Relaxed crystal structures

HgBeS2 (I-42d), relaxed in HSE06:
{"group": "I-42d", "cell": {"a": 5.46, "c": 10.265}, "sites": [["Hg", "4a", 0, 0, 0], ["Be", "4b", 0, 0, 0.5], ["S", "8d", 0.3169, 0.25, 0.125]]}

CuBeGaSe3 (Cm), relaxed in HSE06:
{"group": "Cm", "cell": {"a": 12.773, "b": 3.846, "c": 5.502, "beta": 115.45}, "sites": [["Cu", "2a", 0, 0, 0], ["Be", "2a", 0.3395, 0, 0.3419], ["Ga", "2a", 0.6701, 0, 0.6837], ["Se", "2a", 0.179, 0, 0.4176], ["Se", "2a", 0.4936, 0, 0.7296], ["Se", "2a", 0.8363, 0, 0.1166]]}

CdBeTe2 (Pna21), relaxed in HSE06:
{"group": "Pna2_1", "cell": {"a": 7.353, "b": 8.64, "c": 7.057}, "sites": [["Cd", "4a", 0.0879, 0.1232, 0], ["Be", "4a", 0.0731, 0.6261, 0.0022], ["Te", "4a", 0.0586, 0.6016, 0.6543], ["Te", "4a", 0.1068, 0.1483, 0.6008]]}

CuBeGaSe3 (Cc), relaxed in HSE06:
{"group": "Cc", "cell": {"a": 6.685, "b": 11.584, "c": 6.683, "beta": 109.4}, "sites": [["Cu", "4a", 0, 0.0851, 0], ["Ga", "4a", 0.02, 0.4113, 0.0054], ["Be", "4a", 0.0055, 0.7499, -0.0013], ["Se", "4a", 0.3874, 0.0898, 0.117], ["Se", "4a", 0.395, 0.4055, 0.1192], ["Se", "4a", 0.3673, 0.7516, 0.1383]]}
